Relaxed point defects in ZnTeIn4As4 (I-4)

Each is one defect in a periodic cell, named by the atoms that it adds and removes. Nearby atoms may have rearranged, and its site needn't be the most stable one. Unless it was free, the lattice is the bulk crystal's, which may come from another functional.

One Zn vacancy (As24In24Te6Zn5), relaxed in r2SCAN:
59
Lattice="4.8281 4.8281 9.1652 0 0 18.3303 9.6563 -9.6563 0" pbc="T T T"
As 3.862 -3.029 1.602
In 2.671 -0.997 2.822
As 6.622 -3.894 4.474
Te 4.794 0.008 4.58
As 8.729 -7.861 4.654
In 7.551 -5.879 5.927
In 5.866 -2.107 6.266
In 3.832 2.143 6.344
As 7.848 -0.933 7.54
Te 9.659 -4.837 7.637
As 1.788 0.957 7.55
As 3.881 -3.027 7.723
In 6.904 1.1 8.929
In 2.709 -1.034 8.997
Zn 4.825 -4.826 9.162
In 8.617 -2.716 9.334
In 10.753 -6.918 9.399
As 12.833 -5.721 10.472
As 6.625 -3.892 10.598
Te 4.823 0.012 10.695
As 8.723 -7.862 10.797
As 10.613 -1.797 10.77
In 11.806 -3.831 11.986
In 7.553 -5.87 12.062
Zn 9.651 0.002 12.196
In 5.858 -2.104 12.386
In 3.722 2.168 12.355
As 7.856 -0.932 13.641
Te 9.683 -4.836 13.747
As 1.794 0.935 13.686
As 5.747 3.035 13.818
As 3.882 -3.029 13.852
In 6.923 1.052 15.092
In 2.651 -1.083 15.163
Zn 4.826 -4.827 15.281
Zn 14.479 -4.828 15.269
In 8.611 -2.721 15.431
In 10.64 -6.972 15.512
As 12.686 -5.786 16.715
As 6.631 -3.896 16.706
Te 4.816 0.01 16.805
As 10.595 -1.8 16.889
As 8.773 -8.018 17.042
In 7.571 -5.93 18.095
In 11.77 -3.792 18.161
In 5.861 -2.112 18.499
In 3.724 2.094 18.566
As 1.646 0.897 19.641
As 7.854 -0.934 19.762
Te 9.655 -4.839 19.859
As 5.755 3.036 19.963
In 6.926 1.043 21.227
Zn 14.481 -4.826 21.422
In 10.753 -6.992 21.523
In 8.62 -2.722 21.551
As 12.683 -5.76 22.85
As 10.597 -1.797 23.016
In 11.827 -3.741 24.329
As 5.703 3.184 26.203
